Relaxed point defects in BaZn2O3 (Immm)

Each is one defect in a periodic cell, named by the atoms that it adds and removes. Nearby atoms may have rearranged, and its site needn't be the most stable one. Unless it was free, the lattice is the bulk crystal's, which may come from another functional.

One interstitial H atom (Ba9HO27Zn18, charge +1), loosely relaxed in r2SCAN:
55
Lattice="5.2958 6.4664 5.234 -5.2958 6.4664 5.234 5.2958 -6.4664 5.234" pbc="T T T"
Zn 1.808 2.153 2.032
O 1.762 0.015 2.178
O 0.008 2.154 2.911
Zn 0.025 0.033 3.222
O 3.537 -4.314 5.217
Ba 5.278 -2.139 5.219
O 3.508 -0.099 5.217
O 0.05 0.068 5.221
Ba 5.24 2.15 5.223
Ba 1.783 2.152 5.222
O 0.047 4.235 5.222
O 3.51 4.405 5.217
Ba -1.748 6.144 5.22
Ba 5.274 6.446 5.217
Zn 0.019 0.032 7.22
Zn 3.509 -0.039 7.203
Zn 6.99 0.044 7.216
Zn 0.017 4.275 7.221
Zn 3.51 4.341 7.203
Zn 6.992 4.26 7.219
Zn -0.113 8.618 7.181
Zn 3.505 8.618 7.195
O 7.057 -2.173 7.413
O 3.521 2.154 7.377
O -0.032 6.432 7.444
O 3.503 -2.177 7.526
O 0.012 2.154 7.53
O 3.504 6.483 7.524
O 6.978 2.153 7.566
O -1.799 4.289 8.149
O 1.687 8.618 8.113
O 5.26 -0.035 8.235
O 5.261 4.342 8.238
O 1.763 0.014 8.257
O 1.762 4.294 8.257
O -1.781 8.62 8.298
Zn 1.815 2.152 8.411
Zn 5.321 -2.193 8.458
Zn 5.181 2.151 8.509
Zn -1.79 6.427 8.466
Zn 1.704 6.508 8.461
Ba 3.521 8.617 10.45
Ba 7.023 0.019 10.456
O 2.136 2.153 10.454
H 3.14 2.154 10.461
O 4.841 2.156 10.462
Ba 7.031 4.281 10.457
Ba 3.535 4.627 10.454
O 1.688 6.539 10.455
O 1.69 10.703 10.457
O 5.265 4.343 12.676
O 3.498 6.485 13.379
Zn 3.507 4.344 13.699
Zn 6.999 4.258 13.696
Zn 3.506 8.618 13.706

One interstitial H atom (Ba9HO27Zn18, charge -1), loosely relaxed in r2SCAN:
55
Lattice="5.2958 6.4664 5.234 -5.2958 6.4664 5.234 5.2958 -6.4664 5.234" pbc="T T T"
Zn 1.767 2.123 1.994
O 1.764 -0.045 2.288
O -0.024 2.125 2.933
O -0.261 4.3 5.135
O 3.806 4.298 5.127
O 0.017 0.01 5.213
O 3.513 0.01 5.212
Ba 1.761 2.164 5.15
Ba -5.277 6.444 5.245
Ba -1.781 6.441 5.248
Ba 5.277 -2.146 5.288
H 1.779 4.303 6.397
Zn 0.034 0.016 7.192
Zn 3.496 0.015 7.191
Zn 7.061 0.019 7.225
Zn 0.164 4.3 7.164
Zn 3.377 4.302 7.15
Zn 7.061 4.303 7.21
Zn 0.035 8.592 7.193
Zn 3.493 8.594 7.196
O 3.487 -2.16 7.436
O 7.062 -2.163 7.544
O 0.04 2.163 7.464
O 3.49 2.166 7.464
O 7.061 2.187 7.522
O 0.042 6.442 7.46
O 3.487 6.44 7.461
O 1.766 0.005 8.233
O 5.271 0.017 8.171
O -1.709 4.302 8.189
O 5.238 4.303 8.188
O -1.741 8.589 8.171
O 1.764 8.602 8.233
Zn 5.244 -2.163 8.454
Zn -1.73 2.184 8.47
Zn 1.765 2.193 8.539
Zn 5.258 2.184 8.468
Zn -1.727 6.42 8.466
Zn 1.765 6.408 8.54
Zn 5.256 6.423 8.467
O 1.758 4.3 8.669
Ba 7.06 -0.022 10.386
O 5.306 2.137 10.448
Ba 7.062 4.306 10.438
O 1.77 2.11 10.52
O 8.817 2.137 10.451
Ba 3.543 4.318 10.511
O 1.77 6.502 10.519
Ba 0.027 8.613 10.475
Ba 3.511 8.621 10.474
O 1.768 10.768 10.465
O 5.338 4.305 12.663
O 3.553 6.486 13.405
Zn 3.582 4.302 13.684
Zn 7.059 4.302 13.727

One interstitial H atom (Ba9HO27Zn18, atomic moments summing to 0.8 μB), loosely relaxed in r2SCAN:
55
Lattice="5.2958 6.4664 5.234 -5.2958 6.4664 5.234 5.2958 -6.4664 5.234" pbc="T T T"
Zn 1.766 2.133 1.973
O 1.765 -0.028 2.255
O -0.01 2.132 2.951
O 0.006 -0.001 5.221
O 3.523 -0.002 5.218
Ba 1.768 2.12 5.17
Ba -1.762 2.158 5.231
Ba 5.291 2.155 5.232
O -0.108 4.303 5.183
O 3.642 4.303 5.182
Ba -1.757 6.449 5.233
Ba 5.288 6.45 5.23
Ba 5.264 -2.159 5.255
H 1.767 4.304 6.616
Zn 0.014 -0.001 7.199
Zn 3.518 -0.001 7.195
Zn 7.061 0.01 7.208
Zn 0.016 4.304 7.186
Zn 3.516 4.304 7.186
Zn 7.061 4.303 7.204
Zn 0.013 8.607 7.196
Zn 3.518 8.607 7.197
O 3.516 -2.162 7.462
O 7.061 -2.162 7.498
O 0.023 2.168 7.467
O 3.508 2.168 7.469
O 7.062 2.169 7.491
O 0.023 6.439 7.468
O 3.51 6.438 7.47
O 1.767 -0.004 8.215
O 5.284 0.008 8.186
O -1.743 4.303 8.2
O 5.274 4.304 8.201
O -1.754 8.598 8.184
O 1.765 8.609 8.212
Zn 5.278 -2.164 8.466
Zn 1.765 2.136 8.501
Zn -1.75 2.163 8.474
Zn 5.28 2.164 8.473
O 1.765 4.304 8.456
Zn -1.75 6.443 8.473
Zn 5.282 6.443 8.475
Zn 1.766 6.472 8.502
Ba 7.062 0.023 10.405
Ba 7.063 4.303 10.442
O 1.766 2.135 10.479
O 5.301 2.145 10.453
O 8.823 2.144 10.454
Ba 3.561 4.305 10.49
O 1.767 6.473 10.48
O 1.766 10.77 10.459
O 5.311 4.303 12.695
O 3.541 6.474 13.42
Zn 3.549 4.302 13.699
Zn 7.061 4.302 13.719

One interstitial Na atom (Ba9NaO27Zn18, charge +1), relaxed in r2SCAN:
55
Lattice="5.2958 6.4664 5.234 -5.2958 6.4664 5.234 5.2958 -6.4664 5.234" pbc="T T T"
Zn 1.793 2.156 1.942
Zn 1.826 -2.166 1.953
Zn -1.758 2.174 1.98
O 1.779 0.02 2.237
O -0.016 2.103 2.944
Zn 0 0.002 3.216
Ba 1.754 1.849 5.102
O 3.561 -4.316 5.242
O 3.561 -0.018 5.24
O -3.507 4.301 5.232
O 3.746 4.313 5.176
Ba 5.287 -2.164 5.339
O 0.089 4.303 5.285
Na 1.984 4.271 6.388
Zn 4.185 4.314 7.054
Zn 3.535 -0.05 7.212
Zn 7.084 -0.014 7.176
Zn -0.025 8.619 7.178
Zn -0.223 4.308 7.294
O -0.032 2.136 7.413
O 3.519 2.398 7.441
O 3.524 6.23 7.448
O -0.038 6.475 7.412
O 7.057 -2.162 7.526
O 7.073 2.122 7.47
O 3.539 -2.165 7.598
O 1.788 0.074 8.137
O 1.785 8.537 8.136
O 5.274 0.04 8.176
O -1.762 8.611 8.219
O -1.848 4.301 8.328
Zn 5.291 2.135 8.447
O 1.45 4.309 8.444
O 5.515 4.303 8.375
Zn -1.754 2.152 8.465
Zn 1.737 2.233 8.462
Zn -1.755 6.45 8.465
Zn 1.734 6.377 8.462
Zn 5.326 -2.168 8.555
Ba 7.053 0.263 10.346
Ba 3.536 0.005 10.435
Ba 0.049 0.082 10.368
O 5.28 2.166 10.434
Ba 3.504 4.308 10.357
O 5.279 6.435 10.436
Ba 0.044 8.524 10.373
Ba 3.535 8.596 10.439
O 1.807 2.137 10.453
Ba 7.064 4.297 10.519
O 1.802 6.473 10.454
Zn 5.275 6.454 12.413
O 5.331 4.305 12.714
O 3.534 6.466 13.448
Zn 3.557 4.306 13.695
Zn 7.047 4.296 13.739

One interstitial Mg atom (Ba9MgO27Zn18, charge +2), loosely relaxed in r2SCAN:
55
Lattice="5.2958 6.4664 5.234 -5.2958 6.4664 5.234 5.2958 -6.4664 5.234" pbc="T T T"
Zn 1.757 2.13 1.937
Zn -1.7 2.171 1.982
O 1.761 -0.012 2.312
O 0.041 2.144 3.011
Ba 1.762 1.54 4.995
O 3.61 -4.291 5.23
O 3.611 -0.13 5.235
Ba 5.276 2.128 5.232
O 0.219 4.313 5.32
O 3.288 4.302 5.326
Mg 1.749 3.738 6.424
Zn 3.547 -0.134 7.21
Zn 7.056 0.035 7.199
Zn 7.054 4.266 7.217
Zn -0.076 8.634 7.214
O 3.379 2.337 7.344
O 0.155 2.361 7.336
Zn -0.287 4.462 7.289
Zn 3.795 4.46 7.296
O -0.074 6.478 7.441
O 3.596 6.487 7.432
O 7.058 -2.101 7.485
O 7.049 2.135 7.504
O 3.57 -2.188 7.615
O 1.753 -0.015 8.113
O 1.758 8.583 8.114
O 5.242 0.077 8.214
O 1.774 4.488 8.196
O -1.817 8.606 8.241
O -1.868 4.256 8.326
O 5.383 4.262 8.326
Zn 1.762 2.03 8.492
Zn 5.223 2.147 8.458
Zn -1.717 2.151 8.46
Zn -1.754 6.426 8.472
Zn 5.272 6.426 8.467
Zn 1.764 6.509 8.474
Zn 5.371 -2.194 8.558
Ba 3.518 -0.015 10.423
Ba 7.054 0.231 10.422
O 1.758 2.093 10.44
O 5.203 2.171 10.464
Ba 7.055 4.179 10.512
Ba 0.043 4.294 10.489
Ba 3.477 4.295 10.493
O 5.201 6.339 10.467
O 1.76 6.525 10.459
Ba 3.539 8.597 10.464
O 1.757 10.754 10.489
Zn 5.259 6.324 12.439
O 5.238 4.276 12.852
O 3.575 6.556 13.448
Zn 7.052 4.24 13.751
Zn 3.443 4.261 13.797
Ba 5.293 6.453 15.656

One interstitial Mg atom (Ba9MgO27Zn18), loosely relaxed in r2SCAN:
55
Lattice="5.2958 6.4664 5.234 -5.2958 6.4664 5.234 5.2958 -6.4664 5.234" pbc="T T T"
Zn -1.756 2.177 1.979
Zn 1.862 2.182 2.038
O 1.832 0.066 2.274
O 0.038 2.216 2.985
Zn 0.094 -0.021 3.216
Ba 1.845 -2.177 5.098
O 3.515 -4.286 5.235
O 3.515 -0.071 5.234
O 0.088 -0.042 5.2
Ba 1.829 2.095 5.185
O 3.305 4.29 5.251
O 0.023 4.287 5.412
Ba 5.371 -2.179 5.46
Zn -1.714 4.29 6.47
Zn 6.7 4.284 6.843
Zn 3.64 4.289 7.148
Zn 3.54 -0.067 7.212
Zn 0.123 -0.026 7.2
Zn 0.123 8.604 7.198
Zn 7.158 -0.075 7.272
O 0.155 2.179 7.426
Mg 0.429 4.287 7.377
O 0.155 6.396 7.424
O 7.128 2.045 7.506
O 3.634 2.073 7.488
O 3.634 6.504 7.489
O 3.506 -2.177 7.573
O 7.181 -2.179 7.627
O 5.335 -0.105 8.219
O 5.327 4.289 8.206
O -1.623 8.55 8.192
O 1.823 0.032 8.265
O 2.041 4.287 8.348
O 1.822 8.544 8.264
Zn 5.391 2.133 8.448
O -1.256 4.289 8.45
Zn -1.656 2.208 8.451
Zn 1.869 2.167 8.477
Zn -1.656 6.372 8.45
Zn 1.867 6.408 8.479
Zn 5.311 -2.178 8.63
O 0.85 10.752 10.209
Ba 3.57 0.323 10.34
Ba 3.568 8.251 10.343
Ba 7.125 0.015 10.418
Ba 0.002 0.195 10.444
O 5.385 2.152 10.433
Ba 0.001 8.378 10.442
O 1.808 2.216 10.494
Ba 3.628 4.289 10.515
O 1.808 6.36 10.495
O 5.361 4.29 12.579
O 3.672 6.497 13.427
Zn 7.033 4.287 13.749
Zn 3.729 4.29 13.803

One interstitial F atom (Ba9FO27Zn18, charge -1), loosely relaxed in r2SCAN:
55
Lattice="5.2958 6.4664 5.234 -5.2958 6.4664 5.234 5.2958 -6.4664 5.234" pbc="T T T"
Zn 1.758 2.134 1.989
O 1.758 -0.03 2.287
O -0.02 2.111 2.952
Ba 1.751 2.047 5.142
O -0.474 4.298 5.144
O 3.515 -0.022 5.224
O 3.946 4.294 5.17
Ba 5.293 -2.184 5.257
F 1.731 4.282 6.196
Zn -0.059 4.291 7.138
Zn 0.026 -0.003 7.217
Zn 3.503 -0.006 7.205
Zn 7.056 -0.023 7.225
Zn 3.519 4.288 7.193
Zn 7.054 4.289 7.215
Zn 0.022 8.58 7.221
Zn 3.507 8.581 7.211
O 3.478 -2.181 7.43
O 7.056 2.14 7.524
O 0.014 2.183 7.479
O 3.513 2.152 7.466
O 0.013 6.396 7.477
O 3.518 6.422 7.462
O 7.057 -2.176 7.616
O 1.763 0.009 8.224
O 5.272 -0.001 8.179
O 5.293 4.287 8.25
O -1.751 8.573 8.183
O 1.763 8.559 8.229
O -1.778 4.289 8.256
Zn 5.22 -2.179 8.5
Zn -1.746 2.157 8.481
Zn 1.766 2.24 8.507
Zn 5.264 2.162 8.485
Zn 1.769 6.345 8.507
Zn -1.75 6.419 8.474
Zn 5.265 6.411 8.482
O 1.823 4.294 8.637
Ba 7.052 0.062 10.379
Ba 0.023 0.007 10.473
Ba 3.499 0.025 10.466
O 1.752 2.143 10.513
O 5.307 2.123 10.474
O 8.808 2.133 10.464
Ba 3.562 4.282 10.54
Ba 7.041 4.287 10.453
O 1.754 6.435 10.515
O 5.304 6.454 10.471
Ba 0.021 8.583 10.476
Ba 3.505 8.568 10.466
O 1.752 10.756 10.486
O 5.342 4.286 12.699
O 3.55 6.47 13.412
Zn 3.589 4.288 13.752
Zn 7.066 4.29 13.756

One interstitial F atom (Ba9FO27Zn18, charge +1, atomic moments summing to 1.8 μB), loosely relaxed in r2SCAN:
55
Lattice="5.2958 6.4664 5.234 -5.2958 6.4664 5.234 5.2958 -6.4664 5.234" pbc="T T T"
Zn -1.765 2.161 1.891
Zn 1.734 2.158 1.943
O 1.733 -0.034 2.242
O -0.03 2.161 2.929
Ba 1.78 -2.117 5.148
Ba 1.709 2.161 5.086
O 3.528 -4.305 5.167
O 3.529 0.009 5.151
Ba -1.764 2.161 5.193
O -3.527 4.326 5.162
O -0.004 4.328 5.162
O 3.529 4.312 5.152
Ba -1.769 6.386 5.262
F 3.532 2.161 6.912
Zn 3.53 -0.07 7.125
Zn 0.015 0.027 7.145
Zn 7.044 0.027 7.146
Zn 0.015 4.291 7.144
Zn 7.044 4.291 7.145
Zn 3.53 4.39 7.127
Zn 0.032 8.626 7.177
O 3.531 -2.131 7.421
O 0.026 2.16 7.439
O 7.033 2.16 7.439
O 3.53 6.454 7.421
O 7.029 -2.112 7.476
O 0.032 6.434 7.476
O 1.809 0.112 8.118
O 5.25 0.113 8.12
O 1.808 4.212 8.12
O 5.25 4.211 8.121
O -1.766 4.297 8.116
O -1.765 8.624 8.07
O 1.797 8.628 8.163
Zn 1.789 -2.159 8.431
Zn 5.272 -2.16 8.431
Zn -1.766 2.161 8.433
Zn -1.766 6.451 8.425
Zn 1.788 6.483 8.431
Zn 5.271 6.482 8.432
Zn 1.739 2.161 8.479
Zn 5.32 2.161 8.477
O 3.529 2.159 9.302
Ba 0.055 8.628 10.318
Ba 7.081 -0.028 10.382
Ba -0.019 4.35 10.381
O 1.767 6.463 10.397
O 5.291 6.462 10.398
O 1.49 2.162 10.499
O 5.565 2.161 10.499
Ba 3.531 4.401 10.495
O 5.327 4.353 12.712
O 3.53 6.49 13.35
Zn 3.53 4.333 13.659
Ba 5.277 6.438 15.616

One interstitial F atom (Ba9FO27Zn18, atomic moments summing to 0.9 μB), relaxed in r2SCAN:
55
Lattice="5.2958 6.4664 5.234 -5.2958 6.4664 5.234 5.2958 -6.4664 5.234" pbc="T T T"
Zn -1.765 2.16 1.884
Zn 1.708 2.161 1.919
O 1.74 -0.018 2.243
O -0.044 2.161 2.955
Ba 1.719 2.16 5.082
O 3.527 -4.306 5.162
Ba 1.783 -2.11 5.15
O 3.529 0.022 5.151
Ba -1.764 2.158 5.188
O -3.518 4.326 5.165
O -0.014 4.327 5.165
O 3.529 4.301 5.151
Ba -1.766 6.443 5.266
F 3.53 2.162 6.871
Zn 0.018 0.031 7.145
Zn 3.531 -0.047 7.134
Zn 7.041 0.03 7.146
Zn 0.018 4.287 7.145
Zn 7.042 4.288 7.146
Zn 3.53 4.37 7.134
Zn 0.054 8.628 7.155
O 3.53 -2.137 7.405
O 0.024 2.16 7.433
O 7.035 2.16 7.432
O 3.53 6.46 7.406
O 7.035 -2.127 7.477
O 0.026 6.448 7.477
O -1.766 8.627 8.039
O 1.8 0.07 8.111
O 5.261 0.068 8.112
O -1.766 4.308 8.116
O 1.799 4.252 8.112
O 5.261 4.255 8.112
O 1.808 8.627 8.188
Zn 1.793 -2.142 8.429
Zn 5.268 -2.141 8.428
Zn -1.767 2.161 8.435
Zn -1.765 6.467 8.425
Zn 1.792 6.462 8.43
Zn 5.268 6.461 8.429
Zn 1.748 2.162 8.534
Zn 5.312 2.162 8.533
O 3.531 2.16 9.322
Ba 0.045 8.626 10.318
Ba 7.076 -0.033 10.384
Ba -0.018 4.356 10.383
O 1.778 6.46 10.399
O 5.283 6.458 10.399
O 1.35 2.161 10.498
O 5.701 2.162 10.498
Ba 3.53 4.343 10.5
O 5.322 4.339 12.712
O 3.53 6.481 13.35
Zn 3.53 4.323 13.659
Ba 5.278 6.432 15.616

One interstitial Fe atom (Ba9FeO27Zn18, charge +2, atomic moments summing to 3.9 μB), loosely relaxed in r2SCAN:
55
Lattice="5.2958 6.4664 5.234 -5.2958 6.4664 5.234 5.2958 -6.4664 5.234" pbc="T T T"
Zn 1.767 2.139 1.938
Zn -1.708 2.179 1.988
O 1.766 0.031 2.253
O 0.013 2.138 3.009
Ba 1.765 1.684 5.127
O 3.611 -4.268 5.24
O 3.614 -0.071 5.244
O 0.116 4.306 5.278
O 3.421 4.305 5.275
Fe 1.771 4.303 6.19
Zn 3.579 -0.065 7.225
Zn 7.061 -0.016 7.17
Zn 7.065 4.293 7.192
Zn -0.057 8.645 7.221
Zn -0.323 4.307 7.315
Zn 3.865 4.307 7.309
O -0.043 2.23 7.446
O -0.048 6.389 7.449
O 7.061 -2.166 7.452
O 7.062 2.102 7.492
O 3.57 2.247 7.451
O 3.575 6.374 7.453
O 3.549 -2.168 7.578
O 1.767 0.048 8.101
O 1.749 4.31 8.112
O 1.767 8.565 8.1
O 5.303 -0.006 8.236
O -1.779 8.609 8.245
O -1.911 4.299 8.348
O 5.449 4.3 8.349
Zn 1.763 2.13 8.421
Zn 1.763 6.473 8.425
Zn 5.349 -2.173 8.496
Zn 5.289 2.14 8.472
Zn -1.766 6.447 8.477
Zn 5.298 6.446 8.476
Ba 0.017 0.025 10.426
Ba 3.514 0.023 10.428
Ba 7.061 0.432 10.358
O 1.766 2.133 10.414
O 1.765 6.47 10.415
Ba 0.014 8.566 10.431
Ba 3.517 8.566 10.433
O 5.215 2.202 10.473
Ba 0.023 4.3 10.479
Ba 3.506 4.302 10.474
Ba 7.062 4.302 10.543
O 5.214 6.394 10.476
O 1.767 10.762 10.47
Zn 5.246 6.406 12.458
O 5.28 4.299 12.808
O 3.522 6.456 13.472
Zn 3.479 4.294 13.728
Zn 7.061 4.285 13.736
Zn 3.537 8.605 13.706

One interstitial Fe atom (Ba9FeO27Zn18, charge +4, atomic moments summing to 3.8 μB), loosely relaxed in r2SCAN:
55
Lattice="5.2958 6.4664 5.234 -5.2958 6.4664 5.234 5.2958 -6.4664 5.234" pbc="T T T"
Zn 1.765 2.016 1.901
Zn -1.686 2.197 1.991
O 1.766 -0.068 2.357
O 0.081 2.143 2.97
Ba 1.762 1.437 4.951
O 3.674 -0.167 5.217
O 3.603 -4.25 5.258
Ba 5.274 2.122 5.271
O -3.529 4.321 5.257
O 0.394 4.316 5.337
O 3.132 4.315 5.336
Fe 1.762 3.633 6.431
O 3.115 2.514 7.148
Zn 3.583 -0.222 7.179
Zn 7.062 0.072 7.194
O 0.408 2.511 7.152
Zn 7.064 4.297 7.203
Zn -0.079 8.666 7.225
Zn -0.244 4.555 7.312
Zn 3.772 4.552 7.311
O -0.071 6.529 7.411
O 3.602 6.525 7.413
O 7.06 -1.975 7.495
O 7.066 2.164 7.453
O 3.63 -2.18 7.717
O 1.766 -0.028 8.015
O 1.763 4.602 8.091
O 1.766 8.624 8.106
O 5.187 0.253 8.176
O -1.848 8.612 8.204
O -1.813 4.195 8.287
O 5.345 4.194 8.282
Zn 5.442 -2.285 8.548
Zn 1.765 1.903 8.495
Zn 5.369 2.192 8.531
Zn -1.716 6.419 8.465
Zn 5.248 6.415 8.466
Zn 1.766 6.611 8.481
Ba 3.552 -0.027 10.385
O 1.767 2.048 10.403
O 1.765 6.544 10.436
Ba 7.065 0.268 10.466
O 5.226 2.216 10.492
Ba 7.062 4.206 10.537
Ba 0.07 4.282 10.502
Ba 3.464 4.282 10.502
O 5.153 6.298 10.451
Ba 3.555 8.587 10.501
Zn 5.244 6.243 12.413
O 5.199 4.286 12.95
O 3.641 6.71 13.416
Zn 3.385 4.185 13.782
Zn 7.061 4.218 13.784
Zn 3.467 8.655 13.764
Ba 5.275 6.439 15.623

One interstitial Fe atom (Ba9FeO27Zn18, atomic moments summing to 2 μB), loosely relaxed in r2SCAN:
55
Lattice="5.2958 6.4664 5.234 -5.2958 6.4664 5.234 5.2958 -6.4664 5.234" pbc="T T T"
Zn -1.736 2.166 1.912
Zn 1.781 2.172 2.007
O 1.741 0.041 2.208
O 0.013 2.197 2.982
O 3.556 -4.315 5.166
Ba 1.78 -2.175 5.229
O 3.546 -0.005 5.215
Ba 1.764 2.113 5.176
O -3.53 4.322 5.208
O 3.575 4.303 5.232
O -0.153 4.362 5.157
Ba 1.779 6.402 5.241
Zn -0.582 4.671 7.01
Zn 3.629 -0.084 7.153
Zn 7.084 -0.021 7.191
O -0.216 2.007 7.22
Zn 3.629 4.265 7.17
Zn 6.973 4.311 7.159
Zn -0.012 8.641 7.187
O 3.519 -2.184 7.417
O 7.067 2.128 7.426
O 3.592 6.567 7.393
O 7.084 -2.166 7.461
O 3.691 2.066 7.467
O -0.063 6.521 7.494
Fe 0.976 3.301 7.701
O 1.81 -0.074 8.172
O 5.338 -0.054 8.223
O 5.305 4.308 8.219
O -1.743 8.648 8.244
O 1.758 8.606 8.159
O -1.982 4.355 8.273
Zn 5.291 -2.162 8.426
O 2.083 4.54 8.355
Zn 5.394 2.124 8.498
Zn 1.807 6.533 8.461
Zn 5.289 6.459 8.455
Zn -1.864 6.554 8.514
Zn 2.18 1.776 8.689
Ba 0.005 0.021 10.437
Ba 3.549 0.019 10.428
Ba 0.04 4.311 10.407
O 5.322 6.428 10.419
Ba 0.011 8.597 10.447
Ba 3.501 8.597 10.368
O 1.91 2.118 10.546
O 5.332 2.123 10.455
Ba 3.586 4.324 10.503
O 1.767 6.484 10.456
Zn 5.285 6.426 12.407
O 5.313 4.314 12.716
O 3.527 6.415 13.473
Zn 3.542 4.308 13.727
Zn 7.075 4.279 13.71
Zn 3.491 8.602 13.68

One interstitial Fe atom (Ba9FeO27Zn18, charge +1, atomic moments summing to 3 μB), loosely relaxed in r2SCAN:
55
Lattice="5.2958 6.4664 5.234 -5.2958 6.4664 5.234 5.2958 -6.4664 5.234" pbc="T T T"
Zn 1.766 2.088 1.992
Zn -1.684 2.201 2.027
O 1.765 -0.056 2.369
O 0.037 2.115 3.05
O 3.649 -0.122 5.248
Ba 1.769 1.559 5.247
Ba -1.766 2.17 5.247
Ba 5.294 2.172 5.244
O -0.044 4.295 5.248
Fe 1.765 4.294 5.248
O 3.575 4.296 5.246
Ba -1.76 6.439 5.246
Ba 5.291 6.434 5.247
O 3.645 -4.205 5.25
Zn 7.062 0.046 7.223
Zn 7.063 4.297 7.221
Zn 3.608 -0.072 7.258
Zn 0.071 4.297 7.29
Zn 3.46 4.295 7.29
Zn -0.079 8.667 7.261
O 7.063 -2.167 7.359
O 0.032 2.111 7.447
O 3.499 2.111 7.444
O 0.031 6.482 7.448
O 3.5 6.481 7.445
O 3.58 -2.169 7.543
O 7.06 2.186 7.611
O 1.765 -0.056 8.125
O 1.767 8.652 8.122
O -1.72 4.298 8.186
O 5.252 4.297 8.181
O 5.332 0.015 8.279
O -1.801 8.58 8.283
Zn 5.373 -2.168 8.438
O 1.764 4.296 8.361
Zn 1.767 2.086 8.495
Zn -1.686 2.202 8.474
Zn 5.214 2.203 8.476
Zn -1.69 6.396 8.473
Zn 5.219 6.394 8.472
Zn 1.767 6.51 8.491
Ba 7.06 0.558 10.483
O 1.765 2.026 10.478
O 5.183 2.257 10.486
Ba 0.078 4.3 10.48
Ba 3.464 4.299 10.472
Ba 7.053 4.318 10.482
O 5.178 6.349 10.481
O 1.764 6.576 10.475
O 1.767 10.767 10.478
Zn 5.218 6.394 12.491
O 5.248 4.298 12.778
O 3.496 6.482 13.513
Zn 3.455 4.298 13.671
Zn 7.062 4.298 13.734

One interstitial Fe atom (Ba9FeO27Zn18, charge +3, atomic moments summing to 4.8 μB), loosely relaxed in r2SCAN:
55
Lattice="5.2958 6.4664 5.234 -5.2958 6.4664 5.234 5.2958 -6.4664 5.234" pbc="T T T"
Zn 1.764 2.141 1.935
Zn 1.811 -2.169 1.954
Zn -1.735 2.238 1.981
O 1.76 0.045 2.26
O -0.029 2.105 2.992
Ba 1.74 1.696 5.103
O 3.598 -4.279 5.247
O 3.6 -0.057 5.248
Ba 5.303 -2.164 5.274
O 0.377 4.294 5.344
O 3.417 4.304 5.272
Fe 1.938 4.27 6.4
Zn 3.558 -0.115 7.214
Zn 7.056 -0.011 7.169
Zn 4.124 4.312 7.202
Zn -0.069 8.653 7.201
Zn -0.321 4.304 7.3
O -0.044 2.183 7.409
O 3.483 2.418 7.417
O 3.496 6.203 7.427
O -0.05 6.421 7.41
O 7.039 -2.166 7.46
O 7.056 2.086 7.491
O 3.565 -2.169 7.654
O 1.775 0.054 8.087
O 1.773 8.548 8.086
O 5.26 0.031 8.226
O 1.559 4.307 8.205
O -1.785 8.621 8.247
O -1.885 4.296 8.345
Zn 1.724 2.104 8.44
O 5.539 4.296 8.393
Zn 1.724 6.498 8.439
Zn 5.374 -2.173 8.53
Zn 5.274 2.137 8.458
Zn -1.762 6.449 8.47
Zn 5.276 6.462 8.459
Ba 7.037 0.409 10.349
Ba 3.505 0.039 10.44
Ba 0.015 0.063 10.396
O 1.764 2.129 10.413
Ba 3.49 4.306 10.42
O 1.762 6.474 10.412
Ba 0.015 8.535 10.398
Ba 3.504 8.557 10.44
O 5.201 2.204 10.451
Ba 7.052 4.3 10.545
O 5.201 6.394 10.451
O 1.758 10.766 10.477
Zn 5.229 6.411 12.434
O 5.285 4.3 12.803
O 3.513 6.444 13.478
Zn 3.476 4.299 13.699
Zn 3.533 8.606 13.702
Zn 7.039 4.298 13.754
